Relaxed structures from a DFT study of the surface groups on W(110), with half a layer of O in threefold hollows (2×1)

They can include metastable forms, forms that only their symmetry keeps from distorting, and reference structures, such as a clean host or a free molecule. Many lattices were held, and may come from another functional. Learned potentials proposed many of the starting structures, and made any amorphous part.

A slab (8 O and 64 W atoms), relaxed in r2SCAN+rVV10 with the first 32 atoms held:
72
Lattice="10.9511 0 0 -3.6504 10.3248 0 0 0 18" pbc="T T F"
W 0.913 1.291 4.75
W 3.65 1.291 4.75
W 6.388 1.291 4.75
W 9.126 1.291 4.75
W 0 3.872 4.75
W 2.738 3.872 4.75
W 5.476 3.872 4.75
W 8.213 3.872 4.75
W -0.913 6.453 4.75
W 1.825 6.453 4.75
W 4.563 6.453 4.75
W 7.301 6.453 4.75
W -1.825 9.034 4.75
W 0.913 9.034 4.75
W 3.65 9.034 4.75
W 6.388 9.034 4.75
W 0 0 6.985
W 2.738 0 6.985
W 5.476 0 6.985
W 8.213 0 6.985
W -0.913 2.581 6.985
W 1.825 2.581 6.985
W 4.563 2.581 6.985
W 7.301 2.581 6.985
W -1.825 5.162 6.985
W 0.913 5.162 6.985
W 3.65 5.162 6.985
W 6.388 5.162 6.985
W -2.738 7.744 6.985
W 0 7.744 6.985
W 2.738 7.744 6.985
W 5.475 7.744 6.985
W 0.904 1.3 9.241
W 3.633 1.302 9.2
W 6.38 1.3 9.241
W 9.108 1.302 9.2
W -0.009 3.881 9.241
W 2.72 3.883 9.2
W 5.467 3.881 9.241
W 8.196 3.883 9.2
W -0.921 6.462 9.241
W 1.807 6.465 9.2
W 4.555 6.462 9.241
W 7.283 6.465 9.2
W -1.834 9.044 9.241
W 0.895 9.046 9.2
W 3.642 9.044 9.241
W 6.37 9.046 9.2
W 5.375 0.083 11.39
W 10.851 0.083 11.391
W 1.848 2.554 11.446
W 7.323 2.554 11.446
W 4.462 2.664 11.391
W 9.938 2.664 11.391
W 0.935 5.135 11.446
W 6.411 5.135 11.446
W 3.55 5.245 11.39
W 9.025 5.245 11.39
W 0.023 7.716 11.446
W 5.498 7.716 11.446
W 2.637 7.826 11.391
W 8.113 7.827 11.391
W -0.89 10.298 11.446
W 4.586 10.298 11.446
O 1.337 0.907 12.589
O 6.812 0.907 12.589
O 0.424 3.488 12.589
O 5.9 3.488 12.589
O -0.488 6.069 12.589
O 4.987 6.069 12.589
O -1.401 8.651 12.589
O 4.074 8.651 12.589

A slab (8 O and 64 W atoms), relaxed in rev-vdW-DF2 with the first 32 atoms held:
72
Lattice="10.9511 0 0 -3.6504 10.3248 0 0 0 18" pbc="T T F"
W 0.913 1.291 4.75
W 3.65 1.291 4.75
W 6.388 1.291 4.75
W 9.126 1.291 4.75
W 0 3.872 4.75
W 2.738 3.872 4.75
W 5.476 3.872 4.75
W 8.213 3.872 4.75
W -0.913 6.453 4.75
W 1.825 6.453 4.75
W 4.563 6.453 4.75
W 7.301 6.453 4.75
W -1.825 9.034 4.75
W 0.913 9.034 4.75
W 3.65 9.034 4.75
W 6.388 9.034 4.75
W 0 0 6.985
W 2.738 0 6.985
W 5.476 0 6.985
W 8.213 0 6.985
W -0.913 2.581 6.985
W 1.825 2.581 6.985
W 4.563 2.581 6.985
W 7.301 2.581 6.985
W -1.825 5.162 6.985
W 0.913 5.162 6.985
W 3.65 5.162 6.985
W 6.388 5.162 6.985
W -2.738 7.744 6.985
W 0 7.744 6.985
W 2.738 7.744 6.985
W 5.475 7.744 6.985
W 3.631 1.304 9.21
W 9.107 1.304 9.21
W 2.719 3.885 9.209
W 8.194 3.885 9.209
W 1.806 6.466 9.21
W 7.282 6.466 9.21
W 0.894 9.047 9.209
W 6.369 9.047 9.209
W 0.903 1.3 9.251
W 6.378 1.3 9.251
W -0.01 3.881 9.251
W 5.465 3.881 9.251
W -0.923 6.463 9.251
W 4.553 6.463 9.251
W -1.836 9.043 9.251
W 3.64 9.044 9.251
W 5.369 0.088 11.414
W 10.845 0.088 11.414
W 4.457 2.669 11.414
W 9.932 2.669 11.414
W 3.544 5.25 11.414
W 9.02 5.25 11.414
W 2.632 7.832 11.414
W 8.107 7.832 11.414
W 1.837 2.561 11.463
W 7.313 2.561 11.463
W 0.925 5.142 11.463
W 6.4 5.142 11.463
W 0.012 7.724 11.463
W 5.488 7.724 11.463
W -0.9 10.305 11.463
W 4.575 10.305 11.463
O 1.334 0.913 12.625
O 6.81 0.913 12.625
O 0.422 3.495 12.626
O 5.898 3.495 12.626
O -0.491 6.076 12.625
O 4.985 6.076 12.625
O -1.403 8.657 12.626
O 4.073 8.657 12.626

A slab (8 O and 64 W atoms), relaxed in PBEsol with the first 32 atoms held:
72
Lattice="10.9511 0 0 -3.6504 10.3248 0 0 0 18" pbc="T T F"
W 0.913 1.291 4.75
W 3.65 1.291 4.75
W 6.388 1.291 4.75
W 9.126 1.291 4.75
W 0 3.872 4.75
W 2.738 3.872 4.75
W 5.476 3.872 4.75
W 8.213 3.872 4.75
W -0.913 6.453 4.75
W 1.825 6.453 4.75
W 4.563 6.453 4.75
W 7.301 6.453 4.75
W -1.825 9.034 4.75
W 0.913 9.034 4.75
W 3.65 9.034 4.75
W 6.388 9.034 4.75
W 0 0 6.985
W 2.738 0 6.985
W 5.476 0 6.985
W 8.213 0 6.985
W -0.913 2.581 6.985
W 1.825 2.581 6.985
W 4.563 2.581 6.985
W 7.301 2.581 6.985
W -1.825 5.162 6.985
W 0.913 5.162 6.985
W 3.65 5.162 6.985
W 6.388 5.162 6.985
W -2.738 7.744 6.985
W 0 7.744 6.985
W 2.738 7.744 6.985
W 5.475 7.744 6.985
W 0.902 1.3 9.223
W 3.632 1.304 9.185
W 6.378 1.3 9.223
W 9.108 1.304 9.185
W -0.01 3.882 9.222
W 2.72 3.885 9.185
W 5.466 3.882 9.222
W 8.195 3.885 9.185
W -0.923 6.463 9.223
W 1.807 6.466 9.185
W 4.553 6.463 9.223
W 7.282 6.466 9.185
W -1.835 9.044 9.223
W 0.894 9.048 9.185
W 3.64 9.044 9.222
W 6.37 9.048 9.185
W 5.375 0.089 11.362
W 10.85 0.089 11.362
W 1.837 2.559 11.411
W 7.312 2.559 11.411
W 4.462 2.671 11.362
W 9.938 2.671 11.362
W 0.924 5.14 11.412
W 6.4 5.14 11.412
W 3.55 5.252 11.362
W 9.025 5.252 11.362
W 0.012 7.721 11.411
W 5.487 7.721 11.411
W 2.637 7.833 11.362
W 8.113 7.833 11.362
W -0.901 10.303 11.412
W 4.575 10.303 11.412
O 1.342 0.911 12.56
O 6.817 0.911 12.56
O 0.429 3.492 12.56
O 5.905 3.492 12.56
O -0.484 6.073 12.56
O 4.992 6.073 12.56
O -1.396 8.654 12.56
O 4.08 8.654 12.56
